Relaxed structures from a DFT study of an N vacancy near the interface of SiO2 on Si3N4

They can include metastable forms and reference structures, such as a clean host or a free molecule. Learned potentials proposed many of the starting structures, and made any amorphous part.

A periodic cell (H11N80O75Si97, charge +1), relaxed in HSE06:
263
Lattice="11.3 0 0 0 11.3 0 0.0291 0.0511 25.4063" pbc="T T T"
O 8.326 9.16 0.077
Si 3.273 9.607 0.178
N 1.776 6.488 0.343
O 10.609 10.604 0.302
O 9.004 5.913 0.372
Si 6.79 8.779 0.363
N 10.671 7.914 0.454
O 4.071 10.976 0.59
Si 9.661 2.225 0.673
O 5.056 5.875 0.77
N 4.211 8.29 0.807
N 1.744 9.277 0.86
O 11.092 2.942 0.976
Si 1.172 2.032 1.075
Si 6.173 4.735 1.067
Si 5.625 10.683 1.168
N 8.297 3.031 1.263
Si 3.504 3.805 1.327
Si 10.002 6.624 1.425
N 6.289 0.87 1.594
O 2.607 2.496 1.69
N 5.116 3.433 1.699
N 9.301 0.827 1.794
N 6.611 7.905 1.875
Si 10.682 11.12 1.869
Si 7.798 1.51 2.028
N 11.208 5.516 2.008
Si 1.535 6.124 1.961
N 0.718 0.879 2.226
N 2.727 4.943 2.326
N 7.127 5.214 2.437
Si 4.997 8.286 2.373
Si 1.365 9.182 2.563
Si 5.556 2.058 2.676
N 5.11 9.975 2.716
Si 8.05 3.818 2.784
N 11.054 9.771 2.843
N 9.143 7.09 2.912
Si 7.397 6.859 2.98
H 10.346 9.056 2.966
N 1.504 7.537 3.07
Si 3.904 10.91 3.322
N 7.099 2.441 3.365
Si 10.975 4.614 3.456
H 3.588 6.838 3.544
N 2.417 10.165 3.572
N 4.384 1.204 3.719
N 0.877 3.418 3.731
N 9.489 3.823 3.734
N 4.379 7.438 3.72
Si 0.711 1.688 3.83
Si 2.38 4.232 3.842
H 9.742 1.873 4.101
N 10.468 1.264 4.443
Si 9.653 6.71 4.549
N 11.162 5.994 4.64
N 6.811 7.336 4.59
N 2.412 5.655 4.726
Si 1.344 6.911 4.725
N 1.97 1.134 4.905
N 3.431 3.518 4.985
N 8.443 5.542 5.118
Si 3.514 1.872 5.166
H 7.402 2.424 5.207
Si 5.239 7.169 5.188
Si 1.854 10.721 5.156
Si 9.022 4.001 5.455
N 0.297 10.404 5.691
Si 10.259 0.311 5.792
Si 7.782 6.827 5.936
N 9.25 7.771 5.851
N 8.044 2.697 5.955
Si 3.295 4.979 5.969
N 4.857 5.641 6.038
N 1.859 7.692 6.207
N 3.085 10.142 6.227
N 8.9 10.677 6.277
H 10.85 4.968 6.361
H 5.537 10.672 6.432
N 10.174 4.268 6.643
N 5.06 8.265 6.551
N 4.167 1.534 6.715
Si 3.355 8.509 6.803
Si 9.272 9.078 6.9
Si 4.272 11.131 7.004
N 10.715 0.851 7.323
N 2.268 5.159 7.37
N 6.991 6.54 7.405
Si 0.314 10.632 7.405
Si 5.785 5.257 7.454
Si 7.46 2.476 7.557
N 6.061 3.534 7.665
Si 1.821 6.785 7.746
N 7.676 9.152 7.736
Si 7.96 10.887 7.758
N 6.775 0.862 7.922
Si 6.319 8.122 7.864
N 10.731 9.271 7.956
N 1.617 0.192 8.134
Si 4.678 2.55 8.123
Si 10.248 3.78 8.244
N 0.584 3.148 8.271
N 3.161 7.68 8.324
Si 0.525 1.487 8.419
N 8.919 2.702 8.502
Si 1.95 4.059 8.64
N 4.198 10.836 8.714
N 3.26 3.086 8.892
N 4.893 5.532 8.862
N 0.573 6.943 8.934
N 8.865 11.152 9.186
Si 5.651 0.363 9.254
Si 0.221 8.592 9.305
Si 2.57 10.961 9.441
Si 4.289 7.007 9.452
N 5.608 8.137 9.466
Si 9.396 1.448 9.584
N 10.211 4.853 9.577
H 5.263 4.982 9.628
N 5.081 1.849 9.727
N 1.671 9.539 9.86
N 11.076 1.252 9.966
H 9.362 4.827 10.122
N 1.699 4.831 10.162
Si 0.233 5.734 10.203
N 6.461 10.633 10.293
Si 3.546 2.29 10.43
N 2.387 0.989 10.661
Si 8.044 11.168 10.681
N 10.888 8.67 10.891
Si 5.861 9.127 10.851
N 8.429 1.566 10.975
N 3.852 6.486 11.037
H 8.784 7.028 11.034
Si 0.631 0.849 11.375
Si 2.914 5.016 11.356
Si 1.157 9.2 11.464
N 3.652 3.471 11.714
N 11.153 6.244 11.835
Si 9.953 7.526 11.77
O 7.046 8.736 11.92
N 4.464 9.162 11.91
N 8.7 10.751 12.231
Si 3.752 7.631 12.322
N 0.941 10.667 12.267
N 2.024 8.004 12.387
Si 9.071 1.165 12.49
N 10.776 1.583 12.588
O 2.216 5.41 12.778
O 5.584 4.737 12.942
Si 1.138 6.61 12.931
Si 7.434 9.93 13.001
N 6.084 11.054 13.022
Si 4.514 3.528 13.259
N 9.59 8.154 13.318
Si 4.609 10.236 13.311
H 10.166 8.963 13.524
O 3.264 11.123 13.496
O 5.395 2.232 13.579
O 8.026 1.639 13.659
N 4.636 7.052 13.758
Si 1.707 10.742 13.786
Si 6.498 1.14 13.946
Si 5.987 5.958 13.925
O 7.435 6.745 13.902
Si 0.104 1.866 14.131
O 1.159 3.076 14.199
O 0.824 6.886 14.506
Si 8.394 7.934 14.523
O 0.931 0.561 14.612
O 3.579 3.723 14.609
N 7.558 9.438 14.647
O 1.53 9.42 14.658
N 4.838 9.546 14.894
O 10.227 2.107 15.185
Si 4.502 7.921 15.249
O 6.164 5.162 15.335
Si 2.226 3.284 15.416
Si 1.521 8.023 15.449
O 6.384 0.529 15.457
Si 6.277 10.192 15.625
O 3.035 7.629 15.838
O 9.102 7.766 15.96
O 2.409 1.877 16.25
O 5.621 7.407 16.331
O 1.514 4.368 16.438
Si 6.317 5.977 16.719
Si 10.224 1.972 16.787
O 10.505 5.818 16.843
O 0.79 8.266 16.858
O 8.743 1.525 17.175
Si 9.287 6.797 17.235
O 6.153 9.975 17.237
O 0.083 0.976 17.286
O 7.816 6.101 17.325
Si 1.688 0.905 17.385
Si 0.193 4.658 17.373
O 10.538 3.376 17.472
O 1.959 10.582 17.496
O 5.471 5.15 17.776
Si 1.211 9.251 18.086
O 4.689 2.825 18.423
Si 7.971 1.793 18.555
O 7.284 3.259 18.594
Si 5.83 10.782 18.608
O 4.38 0.18 18.744
O 6.836 0.706 18.727
O 2.27 1.585 18.739
O 9.631 7.521 18.659
Si 5.82 3.934 18.763
O 11.104 9.684 18.767
O 0.593 5.025 18.878
Si 3.833 1.654 19.142
O 2.107 8.361 19.135
Si 9.957 8.847 19.547
O 9.045 1.518 19.726
O 8.553 9.609 19.766
O 6.02 9.846 19.926
O 5.797 4.657 20.208
O 3.86 6.551 20.206
Si 2.5 7.427 20.412
Si 0.741 4.93 20.472
O 3.929 2.089 20.695
O 1.851 3.79 20.742
Si 7.357 9.869 20.839
O 1.308 6.407 20.867
Si 4.865 5.627 21.102
O 10.542 8.73 21.072
Si 8.95 1.001 21.25
O 10.659 4.521 21.269
O 7.639 0.046 21.497
Si 3.154 3.238 21.518
O 10.203 0.057 21.634
O 2.814 8.409 21.666
O 4.015 4.54 21.963
O 5.776 6.566 22.045
O 7.267 8.745 22.007
O 8.96 2.407 22.061
Si 10.772 9.94 22.15
O 1.056 10.222 22.383
Si 10.05 3.551 22.45
O 2.682 2.472 22.839
Si 6.814 7.464 22.896
Si 2.113 9.124 22.903
O 11.29 2.689 23.011
O 8.079 6.536 23.321
O 10.045 9.457 23.517
Si 1.415 2.949 23.681
O 9.351 4.364 23.673
O 1.456 4.627 23.759
O 1.2 8.104 23.782
O 3.702 6.529 24.024
O 3.218 9.668 23.964
Si 8.35 5.377 24.428
N 6.128 7.918 24.425
Si 2.541 5.509 24.589
H 9.599 1.81 24.701
O 1.512 1.905 24.924
O 6.957 4.732 25.005
Si 4.773 7.122 25.115
Si 9.913 9.333 25.114
O 3.349 4.239 25.2
Si 1.033 8.001 25.38

A periodic cell (H11N80O75Si97, net moment 1 μB), relaxed in HSE06:
263
Lattice="11.3 0 0 0 11.3 0 0.0291 0.0511 25.4063" pbc="T T T"
O 8.33 9.164 0.075
Si 3.291 9.633 0.186
O 10.617 10.611 0.298
O 9.03 5.92 0.365
N 1.781 6.502 0.353
Si 6.783 8.822 0.377
N 10.679 7.924 0.465
O 4.114 10.994 0.503
Si 9.691 2.233 0.676
O 5.065 5.894 0.75
N 4.218 8.31 0.818
N 1.76 9.294 0.868
O 11.12 2.952 0.974
Si 6.183 4.759 1.05
Si 1.197 2.033 1.08
N 8.328 3.051 1.239
Si 5.604 10.72 1.19
Si 3.521 3.819 1.317
Si 10.015 6.631 1.434
N 6.307 0.903 1.563
O 2.628 2.508 1.673
N 5.141 3.463 1.659
N 9.32 0.841 1.79
N 6.619 7.917 1.875
Si 10.699 11.124 1.871
Si 7.809 1.529 2.007
N 11.218 5.519 2.012
Si 1.546 6.13 1.972
N 0.734 0.88 2.224
N 2.74 4.945 2.326
N 7.145 5.23 2.417
Si 5.014 8.335 2.386
Si 5.564 2.087 2.649
Si 1.407 9.209 2.59
N 5.13 10.01 2.715
Si 8.066 3.83 2.762
N 11.071 9.776 2.842
N 9.147 7.092 2.918
Si 7.396 6.87 2.975
H 10.37 9.056 2.958
N 1.507 7.536 3.077
N 7.12 2.467 3.339
Si 10.99 4.606 3.455
H 3.541 6.944 3.542
N 2.457 10.128 3.606
N 4.424 1.292 3.678
N 0.891 3.409 3.724
N 9.499 3.827 3.728
N 4.388 7.458 3.72
Si 4.064 10.855 3.695
Si 0.738 1.673 3.839
Si 2.396 4.222 3.841
H 9.758 1.868 4.083
N 10.481 1.265 4.442
Si 9.652 6.698 4.55
N 11.16 5.982 4.646
N 6.802 7.331 4.596
N 2.412 5.648 4.726
Si 1.342 6.901 4.728
N 1.985 1.123 4.918
N 3.423 3.508 5.003
Si 3.558 1.848 5.129
N 8.437 5.533 5.116
Si 1.876 10.692 5.15
H 7.4 2.42 5.185
Si 5.224 7.168 5.189
Si 9.017 3.991 5.443
N 0.296 10.409 5.688
Si 10.264 0.302 5.783
N 8.035 2.689 5.943
Si 7.774 6.817 5.934
N 9.247 7.758 5.856
Si 3.286 4.962 5.969
N 4.845 5.637 6.046
N 1.842 7.653 6.228
N 8.898 10.669 6.272
H 10.844 4.952 6.357
N 2.971 10.097 6.373
H 5.499 10.628 6.43
N 10.161 4.26 6.643
N 5.033 8.25 6.567
N 4.163 1.515 6.717
Si 3.321 8.483 6.845
Si 9.274 9.072 6.894
Si 4.233 11.104 6.982
N 10.7 0.843 7.325
N 2.257 5.132 7.375
N 6.983 6.53 7.405
Si 0.329 10.631 7.394
Si 7.444 2.464 7.541
Si 5.776 5.244 7.45
N 6.046 3.519 7.657
N 7.669 9.143 7.732
Si 7.953 10.877 7.746
Si 1.806 6.751 7.753
N 6.769 0.848 7.914
Si 6.306 8.114 7.856
N 10.733 9.271 7.954
Si 4.66 2.528 8.109
N 1.595 0.209 8.163
Si 10.227 3.776 8.243
N 0.56 3.146 8.286
Si 0.498 1.486 8.423
N 3.145 7.633 8.353
N 8.899 2.698 8.5
Si 1.937 4.039 8.642
N 4.188 10.831 8.718
N 3.247 3.068 8.898
N 4.901 5.508 8.875
N 0.554 6.928 8.941
Si 5.636 0.352 9.24
N 8.852 11.145 9.184
Si 0.217 8.584 9.297
Si 2.567 10.956 9.438
Si 4.288 6.979 9.459
N 5.6 8.12 9.469
Si 9.379 1.442 9.577
N 10.193 4.842 9.586
H 5.277 4.95 9.632
N 5.077 1.841 9.725
N 1.668 9.529 9.86
N 11.055 1.254 9.977
H 9.339 4.83 10.123
N 1.687 4.819 10.168
Si 0.22 5.721 10.204
N 6.447 10.626 10.294
Si 3.543 2.276 10.428
N 2.381 0.979 10.678
Si 8.029 11.161 10.673
Si 5.849 9.119 10.843
N 10.883 8.662 10.889
N 8.413 1.559 10.974
N 3.852 6.467 11.05
H 8.775 7.024 11.037
Si 0.626 0.842 11.369
Si 2.904 5.004 11.357
Si 1.151 9.192 11.458
N 3.648 3.461 11.717
N 11.142 6.235 11.84
Si 9.949 7.522 11.766
O 7.03 8.727 11.921
N 4.455 9.152 11.914
N 8.688 10.741 12.226
Si 3.744 7.62 12.321
N 0.927 10.657 12.269
N 2.017 7.995 12.391
Si 9.062 1.154 12.482
N 10.766 1.571 12.591
O 2.206 5.4 12.783
O 5.586 4.729 12.947
Si 1.13 6.602 12.93
Si 7.421 9.924 12.994
N 6.073 11.048 13.025
Si 4.51 3.522 13.254
N 9.586 8.151 13.316
Si 4.598 10.228 13.308
H 10.153 8.969 13.511
O 3.254 11.114 13.501
O 5.392 2.228 13.584
O 8.022 1.627 13.661
N 4.632 7.043 13.762
Si 1.696 10.734 13.782
Si 6.493 1.133 13.944
Si 5.984 5.954 13.926
O 7.432 6.74 13.906
Si 0.098 1.857 14.128
O 1.157 3.065 14.193
O 0.819 6.878 14.509
Si 8.391 7.934 14.519
O 0.923 0.552 14.616
O 3.577 3.719 14.608
N 7.55 9.434 14.644
O 1.522 9.415 14.661
N 4.831 9.541 14.895
O 10.228 2.11 15.189
Si 4.497 7.916 15.249
O 6.164 5.16 15.339
Si 2.222 3.28 15.408
Si 1.515 8.017 15.448
O 6.378 0.525 15.458
Si 6.27 10.188 15.621
O 3.03 7.623 15.839
O 9.098 7.768 15.959
O 2.407 1.876 16.249
O 5.616 7.405 16.334
O 1.507 4.365 16.427
Si 6.315 5.978 16.72
Si 10.225 1.975 16.789
O 10.5 5.819 16.841
O 0.789 8.262 16.86
O 8.742 1.53 17.174
Si 9.285 6.801 17.235
O 6.148 9.974 17.235
O 0.083 0.98 17.291
O 7.814 6.103 17.326
Si 1.689 0.905 17.386
Si 0.192 4.66 17.369
O 10.536 3.38 17.474
O 1.957 10.582 17.496
O 5.47 5.151 17.778
Si 1.212 9.248 18.088
O 4.691 2.83 18.427
Si 7.973 1.797 18.557
O 7.285 3.262 18.597
Si 5.83 10.785 18.606
O 4.381 0.186 18.743
O 6.835 0.712 18.719
O 2.272 1.586 18.738
O 9.629 7.525 18.658
Si 5.822 3.94 18.77
O 11.105 9.682 18.768
O 0.603 5.03 18.868
Si 3.835 1.659 19.146
O 2.115 8.364 19.132
Si 9.956 8.85 19.551
O 9.048 1.519 19.722
O 8.552 9.617 19.759
O 6.022 9.853 19.924
O 5.806 4.67 20.209
O 3.867 6.559 20.209
Si 2.505 7.432 20.417
Si 0.749 4.933 20.464
O 3.933 2.094 20.698
O 1.868 3.8 20.726
Si 7.36 9.877 20.84
O 1.311 6.411 20.856
Si 4.876 5.641 21.11
O 10.535 8.729 21.074
Si 8.959 1.005 21.251
O 10.666 4.52 21.25
O 7.641 0.058 21.488
Si 3.161 3.248 21.522
O 10.205 0.053 21.628
O 2.806 8.41 21.669
O 4.026 4.548 21.96
O 5.79 6.58 22.044
O 7.272 8.755 22.002
O 8.975 2.413 22.054
Si 10.771 9.937 22.16
Si 10.062 3.561 22.448
O 1.055 10.216 22.376
O 2.685 2.487 22.838
Si 6.819 7.483 22.912
Si 2.109 9.119 22.917
O 11.307 2.707 23.001
O 8.092 6.561 23.32
O 10.043 9.46 23.521
Si 1.425 2.968 23.693
O 9.359 4.386 23.651
O 1.463 4.647 23.752
O 1.188 8.108 23.794
O 3.701 6.555 24.024
O 3.215 9.659 23.963
Si 8.365 5.398 24.426
N 6.128 7.946 24.424
Si 2.543 5.533 24.596
H 9.64 1.819 24.701
O 1.518 1.91 24.919
O 6.971 4.755 24.987
Si 4.773 7.154 25.12
Si 9.916 9.338 25.125
O 3.348 4.256 25.19
Si 1.045 8.023 25.402

A periodic cell (H11N80O75Si97, charge -1), relaxed in HSE06:
263
Lattice="11.3 0 0 0 11.3 0 0.0291 0.0511 25.4063" pbc="T T T"
Si 1.01 7.994 0.026
O 8.317 9.185 0.083
Si 3.283 9.659 0.23
O 10.614 10.619 0.294
O 9.042 5.924 0.365
N 1.776 6.522 0.374
Si 6.765 8.864 0.415
N 10.667 7.934 0.474
O 4.103 11.016 0.548
Si 9.698 2.244 0.674
O 5.066 5.924 0.746
N 4.218 8.345 0.863
N 1.75 9.308 0.894
O 11.125 2.969 0.968
Si 6.181 4.788 1.038
Si 1.197 2.043 1.081
N 8.337 3.071 1.22
Si 3.523 3.835 1.31
Si 5.583 10.747 1.262
Si 10.014 6.638 1.448
N 6.312 0.936 1.533
O 2.633 2.521 1.644
N 5.15 3.493 1.62
N 9.321 0.855 1.78
N 6.615 7.94 1.899
Si 10.7 11.132 1.872
Si 7.809 1.549 1.992
N 11.218 5.527 2.017
Si 1.55 6.137 1.994
N 0.732 0.887 2.217
N 2.737 4.944 2.331
N 7.149 5.247 2.402
Si 5.022 8.389 2.442
Si 5.56 2.121 2.618
Si 1.422 9.228 2.631
Si 8.07 3.845 2.748
N 11.07 9.784 2.842
N 5.155 10.052 2.797
N 9.142 7.094 2.928
Si 7.388 6.879 2.985
H 10.369 9.069 2.982
N 1.506 7.536 3.102
N 7.122 2.491 3.318
Si 10.992 4.6 3.453
N 4.423 1.358 3.609
H 3.478 7.066 3.558
N 2.49 10.114 3.622
N 0.886 3.401 3.709
N 9.498 3.83 3.72
N 4.385 7.464 3.737
Si 0.731 1.665 3.848
Si 2.399 4.2 3.845
Si 4.137 10.902 3.892
H 9.733 1.843 4.073
N 10.465 1.253 4.433
Si 9.646 6.683 4.556
N 6.785 7.319 4.609
N 2.408 5.626 4.733
N 11.154 5.966 4.651
Si 1.338 6.879 4.749
N 1.959 1.126 4.926
N 3.405 3.473 5.011
Si 3.582 1.791 5.102
N 8.426 5.52 5.114
Si 1.907 10.681 5.148
H 7.389 2.417 5.176
Si 5.203 7.148 5.206
Si 9.011 3.979 5.435
N 0.3 10.399 5.67
Si 10.268 0.277 5.77
N 8.028 2.678 5.933
Si 7.763 6.801 5.938
N 9.241 7.735 5.864
Si 3.28 4.92 5.968
N 4.836 5.61 6.055
N 1.826 7.606 6.257
N 8.897 10.643 6.261
H 10.838 4.936 6.354
N 2.885 10.037 6.459
H 5.576 10.549 6.469
N 10.151 4.25 6.643
N 5.006 8.219 6.59
N 4.2 1.504 6.702
Si 4.25 11.064 6.78
Si 3.292 8.456 6.893
Si 9.276 9.054 6.895
N 10.687 0.821 7.317
N 2.251 5.093 7.379
N 6.974 6.512 7.41
Si 0.35 10.613 7.371
Si 7.44 2.445 7.531
Si 5.773 5.218 7.454
N 6.049 3.5 7.664
N 7.663 9.124 7.73
Si 7.949 10.86 7.728
Si 1.799 6.704 7.765
N 6.778 0.832 7.898
Si 6.293 8.098 7.855
N 10.741 9.256 7.945
Si 4.658 2.495 8.095
N 1.581 0.212 8.162
Si 10.219 3.762 8.241
N 0.546 3.129 8.292
Si 0.48 1.468 8.412
N 3.134 7.577 8.384
N 8.895 2.682 8.493
Si 1.934 4.006 8.645
N 4.186 10.802 8.641
N 3.248 3.044 8.899
N 4.909 5.473 8.89
N 0.541 6.901 8.947
Si 5.607 0.31 9.184
N 8.844 11.124 9.175
Si 0.224 8.567 9.283
Si 2.597 10.933 9.382
Si 4.292 6.94 9.468
N 5.597 8.09 9.475
Si 9.374 1.421 9.563
N 10.184 4.821 9.594
H 5.289 4.908 9.637
N 5.079 1.802 9.713
N 1.675 9.513 9.843
N 11.046 1.237 9.973
H 9.332 4.8 10.132
N 1.683 4.795 10.174
Si 0.214 5.699 10.205
N 6.429 10.61 10.276
Si 3.551 2.242 10.415
N 2.389 0.95 10.667
Si 8.007 11.152 10.652
Si 5.842 9.106 10.829
N 10.893 8.648 10.881
N 8.406 1.546 10.963
H 8.779 7.019 11.035
N 3.858 6.437 11.065
Si 0.643 0.819 11.343
Si 2.901 4.978 11.358
Si 1.164 9.18 11.439
N 3.653 3.437 11.714
N 11.14 6.219 11.845
Si 9.958 7.515 11.757
O 7.019 8.713 11.919
N 4.453 9.134 11.916
N 8.68 10.725 12.207
Si 3.745 7.602 12.319
N 0.931 10.638 12.262
N 2.02 7.981 12.389
Si 9.066 1.133 12.461
N 10.769 1.548 12.581
O 2.202 5.381 12.786
Si 1.132 6.589 12.927
O 5.597 4.716 12.951
Si 7.417 9.914 12.979
N 6.071 11.038 13.021
Si 4.516 3.508 13.241
N 9.593 8.145 13.311
Si 4.597 10.217 13.298
H 10.147 8.975 13.491
O 3.257 11.106 13.502
O 5.402 2.222 13.588
O 8.033 1.608 13.652
N 4.637 7.031 13.768
Si 1.697 10.723 13.771
Si 6.502 1.122 13.933
Si 5.989 5.944 13.927
O 7.439 6.73 13.913
Si 0.099 1.842 14.112
O 1.157 3.054 14.184
O 0.828 6.871 14.512
Si 8.396 7.933 14.511
O 0.928 0.542 14.611
O 3.583 3.709 14.601
N 7.552 9.429 14.635
O 1.53 9.409 14.664
N 4.832 9.535 14.892
O 10.238 2.107 15.183
Si 4.504 7.91 15.246
O 6.169 5.156 15.346
Si 2.224 3.277 15.393
Si 1.524 8.012 15.447
O 6.387 0.52 15.451
Si 6.272 10.184 15.611
O 3.038 7.618 15.844
O 9.102 7.776 15.957
O 2.407 1.879 16.248
O 5.624 7.407 16.337
O 1.514 4.371 16.412
Si 6.325 5.982 16.721
Si 10.233 1.986 16.782
O 10.509 5.831 16.839
O 0.804 8.263 16.865
O 8.746 1.558 17.171
Si 9.292 6.812 17.233
O 6.148 9.98 17.23
O 0.085 0.989 17.297
O 7.824 6.106 17.326
Si 1.692 0.913 17.386
Si 0.205 4.671 17.358
O 10.549 3.392 17.465
O 1.959 10.591 17.5
O 5.482 5.163 17.787
Si 1.218 9.255 18.09
O 4.698 2.85 18.443
Si 7.981 1.81 18.558
O 7.291 3.274 18.62
Si 5.836 10.798 18.598
O 4.39 0.205 18.742
O 6.844 0.722 18.703
O 2.278 1.598 18.737
O 9.633 7.535 18.659
Si 5.83 3.959 18.788
O 11.107 9.687 18.765
O 0.622 5.043 18.855
O 2.122 8.386 19.146
Si 3.838 1.675 19.153
Si 9.959 8.859 19.557
O 9.06 1.52 19.716
O 8.553 9.622 19.766
O 6.027 9.871 19.919
O 5.813 4.7 20.22
O 3.873 6.588 20.228
Si 2.507 7.458 20.436
Si 0.757 4.951 20.455
O 3.931 2.109 20.705
O 1.88 3.823 20.718
Si 7.359 9.894 20.845
O 1.311 6.43 20.851
Si 4.883 5.668 21.129
O 10.542 8.741 21.077
O 10.668 4.537 21.228
Si 8.967 1.018 21.251
O 7.641 0.08 21.479
Si 3.163 3.27 21.529
O 10.205 0.059 21.633
O 2.797 8.431 21.693
O 8.983 2.433 22.039
O 4.032 4.567 21.965
O 7.258 8.783 22.011
O 5.793 6.605 22.063
Si 10.769 9.944 22.177
Si 10.064 3.588 22.437
O 1.051 10.229 22.396
O 2.68 2.515 22.842
Si 6.809 7.52 22.943
O 11.312 2.744 22.99
Si 2.106 9.137 22.953
O 8.093 6.609 23.337
O 10.027 9.464 23.526
O 9.349 4.424 23.62
Si 1.423 3.001 23.704
O 1.461 4.682 23.752
O 1.179 8.126 23.818
O 3.69 6.602 24.042
O 3.207 9.682 23.998
Si 8.367 5.427 24.427
N 6.112 7.991 24.444
Si 2.538 5.568 24.61
H 9.655 1.836 24.695
O 1.504 1.925 24.911
O 6.97 4.787 24.971
Si 4.761 7.2 25.149
Si 9.904 9.346 25.138
O 3.344 4.285 25.183
